Relaxed structures: P63/mmc Ti(0001) on Pnma CaTiO3(100)

11 cells of Ti(0001) on 2 of CaTiO3(100), with [5-4-10] along [010]; the film is strained by +3.1% and −3.1% in the plane and −0.4% along its normal. The learned potential PET-MAD placed the film on the substrate, for up to three pairs of terminations. DFT then relaxed up to 6 Å on each side of the interface, with the rest of the substrate held and the rest of the film rigid, and the same atoms of each slab alone.

The interface (Ca28O84Ti83), relaxed in r2SCAN+rVV10:
195
Lattice="0 7.62 0 -10.725 0 0 0 0 43.2" pbc="T T F"
O -7.066 0.098 7.196
O -1.703 0.098 7.196
O -7.066 3.716 7.192
O -1.704 3.716 7.192
O -10.36 1.906 7.848
O -4.997 1.906 7.848
Ca -8.032 5.717 7.951
Ca -2.67 5.717 7.951
Ti -5.592 0.077 8.144
Ti -0.229 0.077 8.144
Ti -5.592 3.736 8.142
Ti -0.23 3.736 8.142
O -5.432 5.716 8.073
O -0.069 5.716 8.073
Ca -8.136 1.908 8.268
Ca -2.773 1.908 8.268
O -9.077 4.031 9.214
O -3.715 4.031 9.214
O -9.077 7.401 9.214
O -3.715 7.401 9.214
O -6.397 0.264 9.766
O -1.035 0.264 9.766
O -6.396 3.547 9.766
O -1.033 3.547 9.766
Ca -10.694 5.715 10.599
Ca -5.332 5.715 10.599
O -8.434 1.906 10.742
O -3.071 1.906 10.742
Ti -8.12 3.816 10.804
Ti -2.758 3.816 10.804
Ti -8.121 7.617 10.803
Ti -2.758 7.617 10.803
O -7.649 5.715 10.9
O -2.286 5.715 10.9
Ca -5.449 1.905 11.127
Ca -0.086 1.905 11.127
O -9.606 4.124 11.97
O -4.244 4.124 11.97
O -9.606 7.306 11.97
O -4.244 7.306 11.97
O -6.922 0.304 12.415
O -1.559 0.304 12.415
O -6.922 3.506 12.415
O -1.559 3.506 12.415
Ca -8.088 5.715 13.332
Ca -2.725 5.715 13.332
O -10.317 1.905 13.458
O -4.954 1.905 13.458
Ti -5.363 0 13.557
Ti 0 0 13.557
Ti -5.363 3.81 13.557
Ti 0 3.81 13.557
O -5.771 5.715 13.656
O -0.408 5.715 13.656
Ca -8 1.905 13.782
Ca -2.637 1.905 13.782
O -9.166 4.114 14.7
O -3.803 4.114 14.7
O -9.166 7.316 14.7
O -3.803 7.316 14.7
O -6.485 0.304 15.137
O -1.122 0.304 15.137
O -6.485 3.506 15.137
O -1.122 3.506 15.137
Ca -10.681 5.715 16.054
Ca -5.319 5.715 16.054
O -8.452 1.905 16.18
O -3.089 1.905 16.18
Ti -8.044 0 16.279
Ti -2.681 0 16.279
Ti -8.044 3.81 16.279
Ti -2.681 3.81 16.279
O -7.636 5.715 16.378
O -2.273 5.715 16.378
Ca -5.406 1.905 16.504
Ca -0.044 1.905 16.504
O -9.603 4.114 17.422
O -4.24 4.114 17.422
O -9.603 7.316 17.422
O -4.24 7.316 17.422
O -6.922 0.304 17.859
O -1.559 0.304 17.859
O -6.922 3.506 17.859
O -1.559 3.506 17.859
Ca -8.088 5.715 18.776
Ca -2.725 5.715 18.776
O -10.317 1.905 18.902
O -4.954 1.905 18.902
Ti -5.363 0 19.001
Ti 0 0 19.001
Ti -5.363 3.81 19.001
Ti 0 3.81 19.001
O -5.771 5.715 19.1
O -0.408 5.715 19.1
Ca -8 1.905 19.226
Ca -2.637 1.905 19.226
O -9.171 4.048 20.184
O -3.805 4.119 20.203
O -3.783 7.339 20.171
O -9.178 7.357 20.165
O -6.464 0.315 20.617
O -1.11 0.355 20.59
O -6.458 3.464 20.591
O -1.106 3.483 20.62
Ca -10.584 5.69 21.439
Ca -5.325 5.699 21.495
Ti -7.941 3.828 21.721
Ti -2.676 3.867 21.706
O -7.69 5.697 21.687
Ti -8.04 7.572 21.7
Ti -2.648 7.598 21.664
O -8.364 1.896 21.824
O -3.038 1.922 21.787
O -2.166 5.736 21.76
Ca -10.709 1.891 21.856
Ca -5.377 1.904 21.947
O -9.586 7.296 22.944
O -4.179 7.283 22.927
O -9.537 4.106 22.999
O -4.119 4.172 23.004
O -6.795 3.745 23.304
O -6.947 7.604 23.33
O -1.489 0.205 23.4
O -1.518 3.691 23.446
Ca -2.643 5.86 24.037
Ca -8.176 5.674 24.14
Ca -2.856 1.846 24.19
Ca -7.921 1.933 24.171
O -5.258 1.837 24.416
Ti -0.015 3.861 24.468
Ti -5.464 7.389 24.47
Ti -10.68 0.105 24.56
Ti -5.219 3.864 24.666
O -10.492 1.996 24.785
O -10.672 5.662 25.293
O -6.166 5.669 25.421
O -8.833 0.095 25.661
O -8.497 3.622 25.733
O -3.474 4.657 25.739
O -3.887 7.559 25.672
Ti -5.364 1.486 26.473
Ti -6.847 4.098 26.829
Ti -8.678 1.798 26.93
Ti -0.651 2.279 26.851
Ti -1.67 5.147 26.894
Ti -4.558 6.003 26.864
Ti -7.354 7.023 26.899
Ti -10.366 7.102 27.035
Ti -2.57 0.376 27.067
Ti -9.703 4.475 27.065
Ti -3.622 3.234 27.159
Ti -6.806 2.108 29.029
Ti -7.883 4.999 29.103
Ti -2.953 6.168 29.149
Ti -3.922 1.386 29.25
Ti -9.724 2.788 29.246
Ti -1.831 3.483 29.157
Ti -5.028 4.294 29.198
Ti -5.812 7.011 29.223
Ti -8.742 0.09 29.267
Ti -0.946 0.755 29.271
Ti -0.119 5.63 29.287
Ti -2.667 0.413 31.509
Ti -5.592 1.106 31.509
Ti -8.517 1.799 31.509
Ti -0.717 2.491 31.509
Ti -3.642 3.184 31.509
Ti -6.567 3.877 31.509
Ti -9.492 4.569 31.509
Ti -1.692 5.262 31.509
Ti -4.617 5.955 31.509
Ti -7.542 6.648 31.509
Ti -10.467 7.34 31.509
Ti -8.766 0.058 33.857
Ti -0.966 0.751 33.857
Ti -3.89 1.443 33.857
Ti -6.816 2.136 33.857
Ti -9.741 2.829 33.857
Ti -1.94 3.522 33.857
Ti -4.865 4.214 33.857
Ti -7.791 4.907 33.857
Ti -10.716 5.6 33.857
Ti -2.916 6.292 33.857
Ti -5.84 6.985 33.857
Ti -2.636 0.373 36.026
Ti -5.561 1.066 36.026
Ti -8.486 1.758 36.026
Ti -0.686 2.451 36.026
Ti -3.611 3.144 36.026
Ti -6.537 3.837 36.026
Ti -9.461 4.529 36.026
Ti -1.661 5.222 36.026
Ti -4.587 5.915 36.026
Ti -7.511 6.607 36.026
Ti -10.437 7.3 36.026

The strained slab of P63/mmc Ti(0001) alone (Ti55), relaxed in r2SCAN+rVV10:
55
Lattice="0 7.62 0 -10.725 0 0 0 0 22.4" pbc="T T F"
Ti -2.622 0.362 6.704
Ti -5.547 1.053 6.707
Ti -8.473 1.746 6.705
Ti -0.674 2.439 6.705
Ti -3.598 3.131 6.703
Ti -6.522 3.824 6.705
Ti -9.448 4.517 6.703
Ti -1.645 5.208 6.705
Ti -4.575 5.901 6.704
Ti -7.498 6.595 6.705
Ti -10.424 7.287 6.703
Ti -8.738 0.026 8.855
Ti -0.935 0.717 8.856
Ti -3.86 1.411 8.856
Ti -6.788 2.103 8.856
Ti -9.711 2.798 8.855
Ti -1.913 3.488 8.856
Ti -4.835 4.18 8.856
Ti -7.762 4.874 8.855
Ti -10.684 5.567 8.857
Ti -2.887 6.26 8.853
Ti -5.812 6.952 8.856
Ti -2.629 0.387 11.199
Ti -5.554 1.08 11.199
Ti -8.479 1.773 11.199
Ti -0.679 2.465 11.199
Ti -3.604 3.158 11.199
Ti -6.529 3.851 11.199
Ti -9.454 4.544 11.199
Ti -1.654 5.236 11.199
Ti -4.579 5.929 11.199
Ti -7.504 6.622 11.199
Ti -10.429 7.314 11.199
Ti -8.727 0.032 13.548
Ti -0.927 0.725 13.548
Ti -3.852 1.417 13.548
Ti -6.777 2.11 13.548
Ti -9.702 2.803 13.548
Ti -1.902 3.496 13.548
Ti -4.827 4.188 13.548
Ti -7.752 4.881 13.548
Ti -10.677 5.574 13.548
Ti -2.877 6.266 13.548
Ti -5.802 6.959 13.548
Ti -2.598 0.347 15.717
Ti -5.523 1.04 15.717
Ti -8.448 1.733 15.717
Ti -0.648 2.425 15.717
Ti -3.573 3.118 15.717
Ti -6.498 3.811 15.717
Ti -9.423 4.503 15.717
Ti -1.623 5.196 15.717
Ti -4.548 5.889 15.717
Ti -7.473 6.582 15.717
Ti -10.398 7.274 15.717
